Relaxed structures: Pnma Sr2Si(001) on Pna21 CdP2(100)

2 cells of Sr2Si(001) on 3 of CdP2(100), with [010] along [001]; the film is strained by +1.0% and +0.2% in the plane and −0.3% along its normal. The learned potential PET-MAD placed the film on the substrate, for up to three pairs of terminations. DFT then relaxed up to 6 Å on each side of the interface, with the rest of the substrate held and the rest of the film rigid, and the same atoms of each slab alone.

The interface (24 Cd, 48 P, 20 Si and 40 Sr atoms), relaxed in r2SCAN+rVV10:
132
Lattice="5.1701 0 0 0 16.2071 0 0 0 56" pbc="T T F"
P 4.522 2.498 7.172
P 4.522 7.901 7.172
P 4.522 13.303 7.172
Cd 2.795 0.645 7.457
Cd 2.795 6.047 7.457
Cd 2.795 11.449 7.457
P 3.411 3.843 8.464
P 3.411 9.245 8.464
P 3.411 14.647 8.464
P 0.71 1.497 8.616
P 0.71 6.899 8.616
P 0.71 12.302 8.616
P 1.788 3.017 9.722
P 1.788 8.42 9.722
P 1.788 13.822 9.722
Cd 0.014 4.845 10.063
Cd 0.014 10.248 10.063
Cd 0.014 15.65 10.063
Cd 2.588 2.16 11.956
Cd 2.588 7.562 11.956
Cd 2.588 12.965 11.956
P 4.375 0.318 12.291
P 4.375 5.72 12.291
P 4.375 11.122 12.291
P 3.357 4.176 13.415
P 3.357 9.579 13.415
P 3.357 14.981 13.415
P 0.772 1.226 13.539
P 0.772 6.628 13.539
P 0.772 12.031 13.539
P 1.79 5.085 14.663
P 1.79 10.487 14.663
P 1.79 15.89 14.663
Cd 0.003 3.242 14.998
Cd 0.003 8.645 14.998
Cd 0.003 14.047 14.998
Cd 2.588 0.541 16.916
Cd 2.588 5.944 16.916
Cd 2.588 11.346 16.916
P 4.375 2.384 17.25
P 4.375 7.786 17.25
P 4.375 13.188 17.25
P 3.357 3.927 18.374
P 3.357 9.33 18.374
P 3.357 14.732 18.374
P 0.772 1.475 18.498
P 0.772 6.877 18.498
P 0.772 12.28 18.498
P 1.79 3.019 19.622
P 1.79 8.421 19.622
P 1.79 13.823 19.622
Cd 0.003 4.861 19.957
Cd 0.003 10.264 19.957
Cd 0.003 15.666 19.957
Cd 2.586 7.492 21.843
Cd 2.575 2.051 21.908
Cd 2.526 13.226 21.937
P 4.273 11.271 21.995
P 4.4 5.711 22.244
P 4.365 0.179 22.352
P 3.238 9.702 23.07
P 0.543 12.232 23.33
P 3.311 4.189 23.358
P 0.766 6.676 23.53
P 0.772 1.18 23.56
P 3.401 14.887 23.666
P 1.792 10.758 24.323
P 1.915 5.241 24.723
P 1.778 15.869 24.733
Cd 5.046 8.925 24.75
Cd 5.107 3.293 24.999
Cd 3.877 12.318 25.27
Sr 2.326 1.724 26.735
Sr 4.786 6.246 26.842
Sr 2.334 9.515 26.93
Sr 4.974 14.973 26.972
Si 4.824 11.522 27.538
Si 4.859 3.244 27.622
Sr 2.252 12.549 28.99
Sr 2.264 4.309 29.07
Si 2.26 7.408 29.235
Si 2.329 15.655 29.169
Sr 4.83 9.464 29.869
Sr 4.873 1.402 30.002
Sr 4.848 5.658 31.261
Sr 4.827 13.727 31.298
Si 2.259 3.466 32.054
Si 2.259 11.569 32.054
Sr 2.257 0.22 32.265
Sr 2.257 8.323 32.265
Sr 4.845 2.705 33.757
Sr 4.845 10.809 33.757
Si 4.843 7.557 33.967
Si 4.843 15.661 33.967
Sr 2.26 5.383 34.682
Sr 2.26 13.487 34.682
Sr 2.265 1.336 36.103
Sr 2.265 9.439 36.103
Si 4.847 3.507 36.817
Si 4.847 11.611 36.817
Sr 4.848 6.752 37.024
Sr 4.848 14.856 37.024
Sr 2.261 4.267 38.526
Sr 2.261 12.371 38.526
Si 2.263 7.519 38.733
Si 2.263 15.623 38.733
Sr 4.845 1.588 39.45
Sr 4.845 9.691 39.45
Sr 4.84 5.639 40.866
Sr 4.84 13.742 40.866
Si 2.259 3.466 41.584
Si 2.259 11.569 41.584
Sr 2.257 0.22 41.795
Sr 2.257 8.323 41.795
Sr 4.845 2.705 43.288
Sr 4.845 10.809 43.288
Si 4.843 7.557 43.498
Si 4.843 15.661 43.498
Sr 2.264 5.426 44.225
Sr 2.264 13.53 44.225
Sr 2.265 1.419 45.659
Sr 2.265 9.522 45.659
Si 4.844 3.47 46.47
Sr 4.848 6.659 46.503
Si 4.844 11.574 46.47
Sr 4.848 14.762 46.503
Si 2.26 7.577 48.071
Si 2.26 15.68 48.071
Sr 2.258 4.475 48.241
Sr 2.258 12.579 48.241
Sr 4.846 1.133 48.858
Sr 4.846 9.237 48.858

The strained slab of Pnma Sr2Si(001) alone (20 Si and 40 Sr atoms), relaxed in r2SCAN+rVV10:
60
Lattice="5.1701 0 0 0 16.2071 0 0 0 35.84" pbc="T T F"
Sr 2.262 1.8 6.835
Sr 2.262 9.905 6.834
Sr 4.847 6.577 7.483
Sr 4.846 14.684 7.484
Si 4.847 3.437 7.627
Si 4.847 11.543 7.626
Sr 2.262 4.378 9.197
Si 2.262 7.572 9.227
Sr 2.262 12.483 9.197
Si 2.261 15.676 9.228
Sr 4.847 1.526 10.053
Sr 4.847 9.629 10.051
Sr 4.848 5.617 11.49
Sr 4.848 13.72 11.49
Si 2.262 3.475 12.201
Si 2.262 11.579 12.201
Sr 2.261 0.23 12.411
Sr 2.261 8.334 12.411
Sr 4.848 2.716 13.904
Sr 4.848 10.819 13.904
Si 4.846 7.567 14.114
Si 4.846 15.67 14.114
Sr 2.264 5.393 14.829
Sr 2.264 13.497 14.829
Sr 2.268 1.346 16.25
Sr 2.268 9.449 16.25
Si 4.85 3.517 16.964
Si 4.85 11.621 16.964
Sr 4.852 6.762 17.171
Sr 4.852 14.866 17.171
Sr 2.264 4.277 18.673
Sr 2.264 12.381 18.673
Si 2.266 7.529 18.88
Si 2.266 15.633 18.88
Sr 4.848 1.598 19.597
Sr 4.848 9.701 19.597
Sr 4.844 5.649 21.013
Sr 4.844 13.752 21.013
Si 2.262 3.475 21.731
Si 2.262 11.579 21.731
Sr 2.261 0.23 21.942
Sr 2.261 8.334 21.942
Sr 4.848 2.716 23.435
Sr 4.848 10.819 23.435
Si 4.846 7.567 23.644
Si 4.846 15.67 23.644
Sr 2.267 5.436 24.371
Sr 2.267 13.54 24.371
Sr 2.268 1.429 25.805
Sr 2.268 9.532 25.805
Si 4.847 3.48 26.616
Sr 4.851 6.669 26.65
Si 4.847 11.584 26.616
Sr 4.851 14.772 26.65
Si 2.263 7.587 28.217
Si 2.263 15.69 28.217
Sr 2.261 4.485 28.388
Sr 2.261 12.589 28.388
Sr 4.849 1.143 29.005
Sr 4.849 9.247 29.005
